Relaxed structures from a DFT study of the reaction MoOCl4 → MoOCl3* + Cl* (dissociative adsorption) on bare Ru(0001)

They can include metastable forms and reference structures, such as a clean host or a free molecule. Learned potentials proposed many of the starting structures, and made any amorphous part.

A slab (Cl4MoORu64), relaxed in r2SCAN+rVV10 with the first 32 atoms held:
70
Lattice="10.788 0 0 -5.394 9.3427 0 0 0 25" pbc="T T F"
Ru 0 1.557 6
Ru 2.697 1.557 6
Ru 5.394 1.557 6
Ru 8.091 1.557 6
Ru -1.348 3.893 6
Ru 1.349 3.893 6
Ru 4.046 3.893 6
Ru 6.743 3.893 6
Ru -2.697 6.229 6
Ru 0 6.229 6
Ru 2.697 6.229 6
Ru 5.394 6.229 6
Ru -4.045 8.564 6
Ru -1.348 8.564 6
Ru 1.349 8.564 6
Ru 4.046 8.564 6
Ru 1.349 0.779 8.126
Ru 4.045 0.779 8.126
Ru 6.743 0.779 8.126
Ru 9.44 0.779 8.126
Ru 0 3.114 8.126
Ru 2.697 3.114 8.126
Ru 5.394 3.114 8.126
Ru 8.091 3.114 8.126
Ru -1.348 5.45 8.126
Ru 1.349 5.45 8.126
Ru 4.046 5.45 8.126
Ru 6.743 5.45 8.126
Ru -2.697 7.786 8.126
Ru 0 7.786 8.126
Ru 2.697 7.786 8.126
Ru 5.394 7.786 8.126
Ru 5.398 1.555 10.248
Ru -1.339 3.87 10.217
Ru 0.015 6.229 10.242
Ru -2.74 6.253 10.181
Ru 0.007 1.548 10.251
Ru 2.699 1.559 10.27
Ru 8.079 1.559 10.26
Ru 1.351 3.901 10.281
Ru 4.044 3.895 10.255
Ru 6.738 3.903 10.283
Ru 2.679 6.224 10.262
Ru 5.393 6.218 10.272
Ru -4.045 8.573 10.255
Ru -1.356 8.56 10.283
Ru 1.348 8.556 10.258
Ru 4.035 8.566 10.267
Ru -1.386 5.44 12.209
Ru 1.369 0.747 12.3
Ru 9.436 0.744 12.288
Ru 4.021 0.803 12.307
Ru 6.761 0.79 12.292
Ru -0.012 3.093 12.313
Ru 2.723 3.095 12.302
Ru 5.379 3.116 12.307
Ru 8.119 3.116 12.328
Ru 4.077 5.459 12.298
Ru 2.743 7.802 12.304
Ru 5.357 7.801 12.298
Ru 1.379 5.414 12.447
Ru 6.743 5.454 12.354
Ru -2.714 7.823 12.352
Ru 0.013 7.852 12.387
O -2.463 6.287 13.738
Cl -1.16 3.362 14.44
Mo -0.529 5.927 14.41
Cl -0.086 8.26 14.73
Cl 1.797 5.41 14.812
Cl -1.224 5.752 16.622

A slab (Cl4MoORu64, net moment 0.7 μB), relaxed in r2SCAN+rVV10 with the first 32 atoms held:
70
Lattice="10.788 0 0 -5.394 9.3427 0 0 0 25" pbc="T T F"
Ru 0 1.557 6
Ru 2.697 1.557 6
Ru 5.394 1.557 6
Ru 8.091 1.557 6
Ru -1.348 3.893 6
Ru 1.349 3.893 6
Ru 4.046 3.893 6
Ru 6.743 3.893 6
Ru -2.697 6.229 6
Ru 0 6.229 6
Ru 2.697 6.229 6
Ru 5.394 6.229 6
Ru -4.045 8.564 6
Ru -1.348 8.564 6
Ru 1.349 8.564 6
Ru 4.046 8.564 6
Ru 1.349 0.779 8.126
Ru 4.045 0.779 8.126
Ru 6.743 0.779 8.126
Ru 9.44 0.779 8.126
Ru 0 3.114 8.126
Ru 2.697 3.114 8.126
Ru 5.394 3.114 8.126
Ru 8.091 3.114 8.126
Ru -1.348 5.45 8.126
Ru 1.349 5.45 8.126
Ru 4.046 5.45 8.126
Ru 6.743 5.45 8.126
Ru -2.697 7.786 8.126
Ru 0 7.786 8.126
Ru 2.697 7.786 8.126
Ru 5.394 7.786 8.126
Ru -1.34 3.873 10.217
Ru 0.014 6.229 10.246
Ru -2.738 6.25 10.18
Ru 0.007 1.548 10.251
Ru 2.698 1.559 10.268
Ru 5.398 1.556 10.25
Ru 8.079 1.558 10.26
Ru 1.351 3.901 10.278
Ru 4.044 3.893 10.256
Ru 6.736 3.904 10.282
Ru 2.681 6.227 10.262
Ru 5.393 6.217 10.272
Ru -4.044 8.573 10.255
Ru -1.358 8.559 10.282
Ru 1.348 8.558 10.259
Ru 4.035 8.567 10.266
Ru -1.377 5.439 12.215
Ru 1.369 0.744 12.299
Ru 9.436 0.744 12.287
Ru 4.021 0.802 12.305
Ru 6.76 0.791 12.293
Ru -0.015 3.097 12.31
Ru 2.72 3.093 12.301
Ru 5.381 3.117 12.308
Ru 8.117 3.112 12.326
Ru 4.08 5.461 12.297
Ru 2.741 7.802 12.304
Ru 5.354 7.801 12.297
Ru 1.38 5.415 12.425
Ru 6.737 5.454 12.356
Ru -2.716 7.832 12.355
Ru 0.014 7.846 12.382
O -2.515 6.279 13.706
Cl -1.198 3.323 14.444
Mo -0.565 5.891 14.468
Cl -0.045 8.217 14.737
Cl 1.755 5.317 14.802
Cl -1.316 5.736 16.653

A slab (Cl4MoORu64), relaxed in r2SCAN+rVV10 with the first 32 atoms held:
70
Lattice="10.788 0 0 -5.394 9.3427 0 0 0 25" pbc="T T F"
Ru 0 1.557 6
Ru 2.697 1.557 6
Ru 5.394 1.557 6
Ru 8.091 1.557 6
Ru -1.348 3.893 6
Ru 1.349 3.893 6
Ru 4.046 3.893 6
Ru 6.743 3.893 6
Ru -2.697 6.229 6
Ru 0 6.229 6
Ru 2.697 6.229 6
Ru 5.394 6.229 6
Ru -4.045 8.564 6
Ru -1.348 8.564 6
Ru 1.349 8.564 6
Ru 4.046 8.564 6
Ru 1.349 0.779 8.126
Ru 4.045 0.779 8.126
Ru 6.743 0.779 8.126
Ru 9.44 0.779 8.126
Ru 0 3.114 8.126
Ru 2.697 3.114 8.126
Ru 5.394 3.114 8.126
Ru 8.091 3.114 8.126
Ru -1.348 5.45 8.126
Ru 1.349 5.45 8.126
Ru 4.046 5.45 8.126
Ru 6.743 5.45 8.126
Ru -2.697 7.786 8.126
Ru 0 7.786 8.126
Ru 2.697 7.786 8.126
Ru 5.394 7.786 8.126
Ru 5.396 1.551 10.232
Ru 1.347 3.892 10.232
Ru -4.061 8.563 10.229
Ru -1.353 8.555 10.248
Ru 1.355 8.57 10.218
Ru 2.697 1.547 10.254
Ru -0.006 1.555 10.268
Ru 8.087 1.554 10.259
Ru -1.354 3.878 10.26
Ru 4.048 3.896 10.252
Ru 6.741 3.903 10.252
Ru -2.7 6.238 10.271
Ru 0 6.233 10.256
Ru 2.684 6.239 10.257
Ru 5.402 6.232 10.252
Ru 4.046 8.562 10.26
Ru 1.311 0.753 12.284
Ru 4.077 0.806 12.306
Ru 6.733 0.775 12.33
Ru 9.435 0.764 12.295
Ru -0.004 3.102 12.313
Ru 2.671 3.12 12.29
Ru 5.4 3.136 12.31
Ru 8.096 3.11 12.283
Ru -1.381 5.403 12.333
Ru 1.369 5.438 12.325
Ru 6.706 5.441 12.291
Ru 4.07 5.482 12.282
Ru 2.688 7.794 12.29
Ru 5.364 7.783 12.291
Ru -2.745 7.799 12.399
Ru 0.03 7.775 12.387
Cl 5.382 1.669 14.239
Cl 1.386 3.839 14.236
O -1.251 5.563 14.418
Mo -0.995 7.296 14.435
Cl -3.088 8.398 14.741
Cl 0.169 8.128 16.21

A slab (Cl4MoORu64), relaxed in r2SCAN+rVV10 with the first 32 atoms held:
70
Lattice="10.788 0 0 -5.394 9.3427 0 0 0 25" pbc="T T F"
Ru 0 1.557 6
Ru 2.697 1.557 6
Ru 5.394 1.557 6
Ru 8.091 1.557 6
Ru -1.348 3.893 6
Ru 1.348 3.893 6
Ru 4.045 3.893 6
Ru 6.743 3.893 6
Ru -2.697 6.228 6
Ru 0 6.228 6
Ru 2.697 6.228 6
Ru 5.394 6.228 6
Ru -4.045 8.564 6
Ru -1.348 8.564 6
Ru 1.348 8.564 6
Ru 4.045 8.564 6
Ru 1.348 0.779 8.126
Ru 4.045 0.779 8.126
Ru 6.743 0.779 8.126
Ru 9.44 0.779 8.126
Ru 0 3.114 8.126
Ru 2.697 3.114 8.126
Ru 5.394 3.114 8.126
Ru 8.091 3.114 8.126
Ru -1.348 5.45 8.126
Ru 1.348 5.45 8.126
Ru 4.045 5.45 8.126
Ru 6.743 5.45 8.126
Ru -2.697 7.786 8.126
Ru 0 7.786 8.126
Ru 2.697 7.786 8.126
Ru 5.394 7.786 8.126
Ru 5.394 1.556 10.248
Ru 1.338 3.898 10.241
Ru 6.738 3.905 10.239
Ru -2.701 6.231 10.244
Ru 0.017 6.236 10.243
Ru 8.094 1.545 10.255
Ru -0.004 1.569 10.271
Ru 2.693 1.553 10.253
Ru -1.346 3.878 10.257
Ru 4.046 3.892 10.25
Ru 2.702 6.244 10.252
Ru 5.396 6.241 10.262
Ru -4.055 8.568 10.264
Ru -1.354 8.563 10.253
Ru 1.347 8.566 10.26
Ru 4.047 8.564 10.265
Ru 1.356 0.762 12.292
Ru 4.044 0.79 12.288
Ru 6.714 0.772 12.292
Ru 2.695 3.111 12.305
Ru 5.361 3.104 12.273
Ru 7.979 3.079 12.311
Ru 6.724 5.419 12.344
Ru -1.317 5.501 12.323
Ru 1.403 5.478 12.316
Ru 4.065 5.473 12.282
Ru -2.708 7.796 12.325
Ru 0.01 7.809 12.314
Ru 2.702 7.789 12.297
Ru 5.387 7.776 12.301
Ru 9.429 0.787 12.359
Ru 0.035 3.115 12.405
O 7.401 4.12 14.058
Cl 1.501 3.927 14.274
Mo -1.574 4.086 14.362
Cl -1.523 6.864 14.357
Cl 9.324 1.636 14.675
Cl -0.977 4.314 16.583

A slab (Cl4MoORu64), relaxed in r2SCAN+rVV10 with the first 32 atoms held:
70
Lattice="10.788 0 0 -5.394 9.3427 0 0 0 25" pbc="T T F"
Ru 0 1.557 6
Ru 2.697 1.557 6
Ru 5.394 1.557 6
Ru 8.091 1.557 6
Ru -1.348 3.893 6
Ru 1.349 3.893 6
Ru 4.046 3.893 6
Ru 6.743 3.893 6
Ru -2.697 6.229 6
Ru 0 6.229 6
Ru 2.697 6.229 6
Ru 5.394 6.229 6
Ru -4.045 8.564 6
Ru -1.348 8.564 6
Ru 1.349 8.564 6
Ru 4.046 8.564 6
Ru 1.349 0.779 8.126
Ru 4.045 0.779 8.126
Ru 6.743 0.779 8.126
Ru 9.44 0.779 8.126
Ru 0 3.114 8.126
Ru 2.697 3.114 8.126
Ru 5.394 3.114 8.126
Ru 8.091 3.114 8.126
Ru -1.348 5.45 8.126
Ru 1.349 5.45 8.126
Ru 4.046 5.45 8.126
Ru 6.743 5.45 8.126
Ru -2.697 7.786 8.126
Ru 0 7.786 8.126
Ru 2.697 7.786 8.126
Ru 5.394 7.786 8.126
Ru 1.345 3.886 10.247
Ru 4.049 3.896 10.219
Ru -0.007 6.227 10.249
Ru -4.048 8.553 10.247
Ru 1.345 8.569 10.244
Ru -0.003 1.566 10.268
Ru 2.696 1.564 10.268
Ru 5.386 1.553 10.255
Ru 8.091 1.551 10.261
Ru -1.361 3.895 10.25
Ru 6.743 3.891 10.26
Ru -2.695 6.232 10.266
Ru 2.701 6.222 10.251
Ru 5.384 6.234 10.259
Ru -1.359 8.57 10.264
Ru 4.049 8.571 10.252
Ru 1.306 0.724 12.321
Ru 4.067 0.772 12.343
Ru 6.761 0.818 12.292
Ru 9.406 0.783 12.291
Ru -0.041 3.129 12.338
Ru 5.407 3.135 12.29
Ru 8.064 3.109 12.291
Ru -1.399 5.447 12.291
Ru 4.072 5.432 12.3
Ru 1.363 5.47 12.296
Ru 6.735 5.454 12.299
Ru -2.72 7.745 12.297
Ru 5.395 7.75 12.288
Ru 0.001 7.766 12.3
Ru 2.689 7.793 12.317
Ru 2.72 3.157 12.361
Cl 1.341 7.025 14.233
Mo 2.353 2.51 14.603
Cl 1.086 0.316 14.688
Cl 4.259 0.976 14.763
Cl 0.065 3.379 14.754
O 3.021 3.715 15.56

A slab (Cl4MoORu64), relaxed in r2SCAN+rVV10 with the first 32 atoms held:
70
Lattice="10.788 0 0 -5.394 9.3427 0 0 0 25" pbc="T T F"
Ru 0 1.557 6
Ru 2.697 1.557 6
Ru 5.394 1.557 6
Ru 8.091 1.557 6
Ru -1.348 3.893 6
Ru 1.349 3.893 6
Ru 4.046 3.893 6
Ru 6.743 3.893 6
Ru -2.697 6.229 6
Ru 0 6.229 6
Ru 2.697 6.229 6
Ru 5.394 6.229 6
Ru -4.045 8.564 6
Ru -1.348 8.564 6
Ru 1.349 8.564 6
Ru 4.046 8.564 6
Ru 1.349 0.779 8.126
Ru 4.045 0.779 8.126
Ru 6.743 0.779 8.126
Ru 9.44 0.779 8.126
Ru 0 3.114 8.126
Ru 2.697 3.114 8.126
Ru 5.394 3.114 8.126
Ru 8.091 3.114 8.126
Ru -1.348 5.45 8.126
Ru 1.349 5.45 8.126
Ru 4.046 5.45 8.126
Ru 6.743 5.45 8.126
Ru -2.697 7.786 8.126
Ru 0 7.786 8.126
Ru 2.697 7.786 8.126
Ru 5.394 7.786 8.126
Ru 2.698 1.55 10.246
Ru 1.346 3.896 10.243
Ru 6.744 3.894 10.249
Ru -0.001 6.227 10.218
Ru 5.401 6.237 10.237
Ru -0.002 1.563 10.26
Ru 5.398 1.561 10.262
Ru 8.086 1.559 10.254
Ru -1.342 3.887 10.264
Ru 4.034 3.894 10.257
Ru -2.703 6.223 10.26
Ru 2.688 6.234 10.262
Ru -4.061 8.572 10.265
Ru -1.353 8.576 10.257
Ru 1.358 8.566 10.264
Ru 4.043 8.564 10.258
Ru 1.328 0.768 12.289
Ru 4.063 0.798 12.284
Ru 6.736 0.809 12.297
Ru 9.454 0.797 12.295
Ru -0.032 3.109 12.301
Ru 2.695 3.069 12.342
Ru 5.415 3.089 12.289
Ru 8.085 3.093 12.303
Ru 4.107 5.445 12.306
Ru 6.742 5.445 12.285
Ru -1.348 5.457 12.317
Ru -2.701 7.786 12.307
Ru -0.028 7.783 12.297
Ru 2.703 7.816 12.349
Ru 5.408 7.81 12.292
Ru 1.323 5.435 12.368
Cl -1.409 7.041 14.231
Mo 2.137 5.299 14.598
Cl 4.696 5.317 14.644
Cl 2.493 2.898 14.762
Cl 2.513 7.718 14.774
O 0.77 5.306 15.569

A slab (Cl4MoORu64), relaxed in r2SCAN+rVV10 with the first 32 atoms held:
70
Lattice="10.788 0 0 -5.394 9.3427 0 0 0 25" pbc="T T F"
Ru 0 1.557 6
Ru 2.697 1.557 6
Ru 5.394 1.557 6
Ru 8.091 1.557 6
Ru -1.348 3.893 6
Ru 1.349 3.893 6
Ru 4.046 3.893 6
Ru 6.743 3.893 6
Ru -2.697 6.229 6
Ru 0 6.229 6
Ru 2.697 6.229 6
Ru 5.394 6.229 6
Ru -4.045 8.564 6
Ru -1.348 8.564 6
Ru 1.349 8.564 6
Ru 4.046 8.564 6
Ru 1.349 0.779 8.126
Ru 4.045 0.779 8.126
Ru 6.743 0.779 8.126
Ru 9.44 0.779 8.126
Ru 0 3.114 8.126
Ru 2.697 3.114 8.126
Ru 5.394 3.114 8.126
Ru 8.091 3.114 8.126
Ru -1.348 5.45 8.126
Ru 1.349 5.45 8.126
Ru 4.046 5.45 8.126
Ru 6.743 5.45 8.126
Ru -2.697 7.786 8.126
Ru 0 7.786 8.126
Ru 2.697 7.786 8.126
Ru 5.394 7.786 8.126
Ru 2.694 1.54 10.238
Ru 5.386 1.556 10.249
Ru 4.065 3.911 10.205
Ru 1.344 8.571 10.244
Ru 0.001 1.564 10.279
Ru 8.093 1.556 10.252
Ru -1.352 3.893 10.252
Ru 1.337 3.892 10.259
Ru 6.738 3.888 10.271
Ru -2.697 6.23 10.272
Ru -0.005 6.224 10.251
Ru 2.699 6.225 10.253
Ru 5.386 6.234 10.259
Ru -4.051 8.553 10.253
Ru -1.364 8.562 10.26
Ru 4.051 8.572 10.255
Ru 4.071 0.795 12.305
Ru 6.773 0.803 12.286
Ru 9.411 0.769 12.291
Ru 2.706 3.146 12.26
Ru 5.363 3.095 12.333
Ru 8.079 3.116 12.288
Ru -1.399 5.449 12.299
Ru 1.348 5.484 12.313
Ru 4.075 5.455 12.295
Ru 6.738 5.461 12.301
Ru -2.722 7.748 12.297
Ru -0.004 7.772 12.295
Ru 2.691 7.794 12.317
Ru 5.388 7.761 12.293
Ru 1.334 0.73 12.352
Ru -0.047 3.121 12.39
Cl 1.318 7.045 14.235
Cl 4.447 1.967 14.462
Mo 1.98 2.861 14.542
Cl 1.465 0.488 14.8
Cl -0.371 3.28 14.78
O 2.576 4.148 15.438

A slab (Cl4MoORu64), relaxed in r2SCAN+rVV10 with the first 32 atoms held:
70
Lattice="10.788 0 0 -5.394 9.3427 0 0 0 25" pbc="T T F"
Ru 0 1.557 6
Ru 2.697 1.557 6
Ru 5.394 1.557 6
Ru 8.091 1.557 6
Ru -1.348 3.893 6
Ru 1.348 3.893 6
Ru 4.045 3.893 6
Ru 6.743 3.893 6
Ru -2.697 6.228 6
Ru 0 6.228 6
Ru 2.697 6.228 6
Ru 5.394 6.228 6
Ru -4.045 8.564 6
Ru -1.348 8.564 6
Ru 1.348 8.564 6
Ru 4.045 8.564 6
Ru 1.348 0.779 8.126
Ru 4.045 0.779 8.126
Ru 6.743 0.779 8.126
Ru 9.44 0.779 8.126
Ru 0 3.114 8.126
Ru 2.697 3.114 8.126
Ru 5.394 3.114 8.126
Ru 8.091 3.114 8.126
Ru -1.348 5.45 8.126
Ru 1.348 5.45 8.126
Ru 4.045 5.45 8.126
Ru 6.743 5.45 8.126
Ru -2.697 7.786 8.126
Ru 0 7.786 8.126
Ru 2.697 7.786 8.126
Ru 5.394 7.786 8.126
Ru 8.087 1.526 10.199
Ru -1.33 3.904 10.229
Ru 6.719 3.903 10.192
Ru -0.005 1.562 10.282
Ru 2.696 1.56 10.259
Ru 5.389 1.555 10.273
Ru 1.335 3.884 10.275
Ru 4.043 3.882 10.267
Ru -2.695 6.233 10.278
Ru -0.014 6.218 10.26
Ru 2.699 6.224 10.265
Ru 5.386 6.241 10.254
Ru -4.047 8.563 10.27
Ru -1.355 8.57 10.263
Ru 1.339 8.577 10.261
Ru 4.056 8.558 10.262
Ru 8.078 3.096 12.178
Ru 1.371 0.754 12.302
Ru 4.017 0.779 12.307
Ru 6.772 0.823 12.323
Ru 9.418 0.757 12.327
Ru 2.713 3.11 12.294
Ru 5.434 3.132 12.327
Ru 4.043 5.442 12.282
Ru 1.375 5.469 12.31
Ru 6.708 5.456 12.316
Ru -2.712 7.824 12.305
Ru 0.007 7.794 12.309
Ru 2.694 7.756 12.297
Ru 5.412 7.789 12.296
Ru 0.063 3.068 12.43
Ru -1.37 5.515 12.393
Cl 1.359 6.994 14.242
Mo -1.878 3.695 14.322
O -1.539 5.436 14.443
Cl 8.133 1.116 14.522
Cl 6.406 4.169 14.545
Cl 0.28 2.879 14.845
